Relaxed crystal structures

Zr3O5Se (R-3m), relaxed in r2SCAN+rVV10:
{"group": "R-3m", "cell": {"a": 3.614, "c": 63.122}, "sites": [["Zr", "6c", 0, 0, 0.0514], ["Zr", "6c", 0, 0, 0.4309], ["Zr", "6c", 0, 0, 0.8103], ["O", "6c", 0, 0, 0.0861], ["O", "6c", 0, 0, 0.396], ["O", "6c", 0, 0, 0.4655], ["O", "6c", 0, 0, 0.7756], ["O", "6c", 0, 0, 0.155], ["Se", "6c", 0, 0, 0.6914]]}

Zr3O5Se (Pmmn), relaxed in r2SCAN+rVV10:
{"group": "Pmmn", "origin": 2, "cell": {"a": 3.582, "b": 3.563, "c": 18.325}, "sites": [["Zr", "2b", 0.25, 0.75, 0.0701], ["Zr", "2b", 0.25, 0.75, 0.79], ["Zr", "2b", 0.25, 0.75, 0.3477], ["Se", "2b", 0.25, 0.75, 0.5768], ["O", "2a", 0.25, 0.25, 0.0084], ["O", "2a", 0.25, 0.25, 0.1476], ["O", "2a", 0.25, 0.25, 0.8677], ["O", "2a", 0.25, 0.25, 0.284], ["O", "2a", 0.25, 0.25, 0.7257]]}

Zr10O14N2Se3 (I-4m2), relaxed in r2SCAN+rVV10:
{"group": "I-4m2", "cell": {"a": 3.603, "c": 58.344}, "sites": [["Se", "2a", 0, 0, 0], ["Zr", "4e", 0, 0, 0.5326], ["Zr", "4e", 0, 0, 0.0723], ["Zr", "4e", 0, 0, 0.6162], ["Zr", "4e", 0, 0, 0.16], ["Zr", "4e", 0, 0, 0.7031], ["Se", "4e", 0, 0, 0.2266], ["N", "4f", 0, 0.5, 0.051], ["O", "4f", 0, 0.5, 0.0972], ["O", "4f", 0, 0.5, 0.1407], ["O", "4f", 0, 0.5, 0.1834], ["O", "4f", 0, 0.5, 0.952], ["O", "4f", 0, 0.5, 0.9088], ["O", "4f", 0, 0.5, 0.8645], ["O", "4f", 0, 0.5, 0.82]]}

Zr6CO8Se2 (P-3m1), relaxed in r2SCAN+rVV10:
{"group": "P-3m1", "cell": {"a": 3.552, "c": 21.148}, "sites": [["C", "1a", 0, 0, 0], ["Zr", "2d", "1/3", "2/3", 0.0644], ["Zr", "2d", "1/3", "2/3", 0.7953], ["Zr", "2c", 0, 0, 0.3451], ["O", "2d", "1/3", "2/3", 0.9002], ["O", "2d", "1/3", "2/3", 0.169], ["O", "2c", 0, 0, 0.2402], ["O", "2d", "1/3", "2/3", 0.6893], ["Se", "2d", "1/3", "2/3", 0.426]]}

Zr8O10N2Se3 (R-3m), relaxed in r2SCAN+rVV10:
{"group": "R-3m", "cell": {"a": 3.617, "c": 83.197}, "sites": [["Se", "3a", 0, 0, 0], ["Zr", "6c", 0, 0, 0.3576], ["Zr", "6c", 0, 0, 0.7244], ["Zr", "6c", 0, 0, 0.0927], ["Zr", "6c", 0, 0, 0.461], ["N", "6c", 0, 0, 0.6967], ["O", "6c", 0, 0, 0.383], ["O", "6c", 0, 0, 0.0664], ["O", "6c", 0, 0, 0.7508], ["O", "6c", 0, 0, 0.4348], ["O", "6c", 0, 0, 0.1192], ["Se", "6c", 0, 0, 0.8146]]}

YZr5O9Se2F (Pmm2), relaxed in r2SCAN:
{"group": "Pmm2", "cell": {"a": 3.579, "b": 3.629, "c": 18.849}, "sites": [["Se", "1a", 0, 0, 0], ["Zr", "1d", 0.5, 0.5, 0.073], ["O", "1b", 0, 0.5, 0.1336], ["O", "1c", 0.5, 0, 0.1471], ["Zr", "1a", 0, 0, 0.2071], ["O", "1b", 0, 0.5, 0.2654], ["O", "1c", 0.5, 0, 0.2873], ["Zr", "1d", 0.5, 0.5, 0.3438], ["O", "1b", 0, 0.5, 0.401], ["O", "1c", 0.5, 0, 0.4265], ["Zr", "1a", 0, 0, 0.4822], ["O", "1b", 0, 0.5, 0.5375], ["O", "1c", 0.5, 0, 0.5659], ["Zr", "1d", 0.5, 0.5, 0.6198], ["O", "1b", 0, 0.5, 0.677], ["F", "1c", 0.5, 0, 0.6975], ["Y", "1a", 0, 0, 0.7738], ["Se", "1d", 0.5, 0.5, 0.8399]]}

YZr5O9Se2F (Pmm2), relaxed in r2SCAN:
{"group": "Pmm2", "cell": {"a": 3.63, "b": 3.603, "c": 18.519}, "sites": [["Se", "1a", 0, 0, 0], ["Zr", "1d", 0.5, 0.5, 0.0719], ["O", "1b", 0, 0.5, 0.135], ["O", "1c", 0.5, 0, 0.1488], ["Zr", "1a", 0, 0, 0.2076], ["O", "1b", 0, 0.5, 0.2697], ["O", "1c", 0.5, 0, 0.2906], ["Zr", "1d", 0.5, 0.5, 0.3471], ["O", "1b", 0, 0.5, 0.407], ["O", "1c", 0.5, 0, 0.4323], ["Zr", "1a", 0, 0, 0.4866], ["O", "1b", 0, 0.5, 0.5482], ["F", "1c", 0.5, 0, 0.5663], ["Zr", "1d", 0.5, 0.5, 0.6461], ["O", "1b", 0, 0.5, 0.6951], ["O", "1c", 0.5, 0, 0.6987], ["Y", "1a", 0, 0, 0.7818], ["Se", "1d", 0.5, 0.5, 0.851]]}

ScZr5O9Se2F (Pmm2), relaxed in r2SCAN:
{"group": "Pmm2", "cell": {"a": 3.551, "b": 3.603, "c": 18.726}, "sites": [["Se", "1a", 0, 0, 0], ["Zr", "1d", 0.5, 0.5, 0.0738], ["O", "1b", 0, 0.5, 0.1353], ["O", "1c", 0.5, 0, 0.1486], ["Zr", "1a", 0, 0, 0.2094], ["O", "1b", 0, 0.5, 0.2684], ["O", "1c", 0.5, 0, 0.2902], ["Zr", "1d", 0.5, 0.5, 0.3474], ["O", "1b", 0, 0.5, 0.4054], ["O", "1c", 0.5, 0, 0.4307], ["Zr", "1a", 0, 0, 0.4872], ["O", "1b", 0, 0.5, 0.5433], ["O", "1c", 0.5, 0, 0.5716], ["Zr", "1d", 0.5, 0.5, 0.6263], ["O", "1b", 0, 0.5, 0.6842], ["F", "1c", 0.5, 0, 0.7045], ["Sc", "1a", 0, 0, 0.774], ["Se", "1d", 0.5, 0.5, 0.8371]]}

Zr6O6N2Se2S (P-3m1), relaxed in r2SCAN+rVV10:
{"group": "P-3m1", "cell": {"a": 3.612, "c": 21.692}, "sites": [["S", "1a", 0, 0, 0], ["Zr", "2d", "1/3", "2/3", 0.0874], ["Zr", "2d", "1/3", "2/3", 0.7841], ["Zr", "2c", 0, 0, 0.3504], ["N", "2d", "1/3", "2/3", 0.8901], ["O", "2d", "1/3", "2/3", 0.1846], ["O", "2c", 0, 0, 0.2493], ["O", "2d", "1/3", "2/3", 0.6822], ["Se", "2d", "1/3", "2/3", 0.428]]}

Sc2Zr4O8Se2S (P-3m1), relaxed in r2SCAN+rVV10:
{"group": "P-3m1", "cell": {"a": 3.596, "c": 21.425}, "sites": [["S", "1a", 0, 0, 0], ["Sc", "2d", "1/3", "2/3", 0.0823], ["Zr", "2d", "1/3", "2/3", 0.7884], ["Zr", "2c", 0, 0, 0.3481], ["O", "2d", "1/3", "2/3", 0.8927], ["O", "2d", "1/3", "2/3", 0.1787], ["O", "2c", 0, 0, 0.2458], ["O", "2d", "1/3", "2/3", 0.6852], ["Se", "2d", "1/3", "2/3", 0.4271]]}

Sc2Zr5O10Se2S (R3m), relaxed in r2SCAN+rVV10:
{"group": "R3m", "cell": {"a": 3.596, "c": 73.065}, "sites": [["S", "3a", 0, 0, 0], ["Sc", "3a", 0, 0, 0.6908], ["Sc", "3a", 0, 0, 0.3092], ["Zr", "3a", 0, 0, 0.3954], ["Zr", "3a", 0, 0, 0.1021], ["Zr", "3a", 0, 0, 0.8089], ["Zr", "3a", 0, 0, 0.6046], ["Zr", "3a", 0, 0, 0.8979], ["O", "3a", 0, 0, 0.3648], ["O", "3a", 0, 0, 0.7191], ["O", "3a", 0, 0, 0.0721], ["O", "3a", 0, 0, 0.4254], ["O", "3a", 0, 0, 0.7788], ["O", "3a", 0, 0, 0.1324], ["O", "3a", 0, 0, 0.6352], ["O", "3a", 0, 0, 0.2809], ["O", "3a", 0, 0, 0.9279], ["O", "3a", 0, 0, 0.5744], ["Se", "3a", 0, 0, 0.4987], ["Se", "3a", 0, 0, 0.2081]]}

Sc2Zr4O8Se2S (P63/mmc), relaxed in r2SCAN+rVV10:
{"group": "P6_3/mmc", "cell": {"a": 3.595, "c": 42.906}, "sites": [["S", "2b", 0, 0, 0.25], ["Sc", "4f", "1/3", "2/3", 0.2087], ["Zr", "4f", "1/3", "2/3", 0.644], ["Zr", "4e", 0, 0, 0.0758], ["O", "4f", "1/3", "2/3", 0.6963], ["O", "4f", "1/3", "2/3", 0.1604], ["O", "4e", 0, 0, 0.127], ["O", "4f", "1/3", "2/3", 0.5925], ["Se", "4f", "1/3", "2/3", 0.0364]]}

Sc2Zr4O8Se2S (P3m1), relaxed in r2SCAN+rVV10:
{"group": "P3m1", "cell": {"a": 3.631, "c": 21.137}, "sites": [["Se", "1a", 0, 0, 0], ["Sc", "1b", "1/3", "2/3", 0.0887], ["O", "1c", "2/3", "1/3", 0.1136], ["O", "1b", "1/3", "2/3", 0.1862], ["Zr", "1c", "2/3", "1/3", 0.2185], ["O", "1a", 0, 0, 0.2525], ["O", "1c", "2/3", "1/3", 0.3217], ["Zr", "1a", 0, 0, 0.3553], ["O", "1b", "1/3", "2/3", 0.3893], ["O", "1a", 0, 0, 0.4588], ["Zr", "1b", "1/3", "2/3", 0.4923], ["O", "1c", "2/3", "1/3", 0.5266], ["O", "1b", "1/3", "2/3", 0.5956], ["Zr", "1c", "2/3", "1/3", 0.6292], ["S", "1a", 0, 0, 0.6998], ["Se", "1b", "1/3", "2/3", 0.8446], ["Sc", "1c", "2/3", "1/3", 0.9135]]}

Sc2Zr4O8Se2S (P3m1), relaxed in r2SCAN+rVV10:
{"group": "P3m1", "cell": {"a": 3.603, "c": 21.408}, "sites": [["Se", "1a", 0, 0, 0], ["Sc", "1b", "1/3", "2/3", 0.088], ["O", "1c", "2/3", "1/3", 0.1129], ["O", "1b", "1/3", "2/3", 0.1848], ["Zr", "1c", "2/3", "1/3", 0.2173], ["O", "1a", 0, 0, 0.2517], ["O", "1c", "2/3", "1/3", 0.3199], ["Zr", "1a", 0, 0, 0.3535], ["S", "1b", "1/3", "2/3", 0.4238], ["Se", "1c", "2/3", "1/3", 0.5672], ["Zr", "1a", 0, 0, 0.646], ["O", "1b", "1/3", "2/3", 0.6794], ["O", "1a", 0, 0, 0.7484], ["Zr", "1b", "1/3", "2/3", 0.7823], ["O", "1c", "2/3", "1/3", 0.8151], ["O", "1b", "1/3", "2/3", 0.8871], ["Sc", "1c", "2/3", "1/3", 0.9116]]}
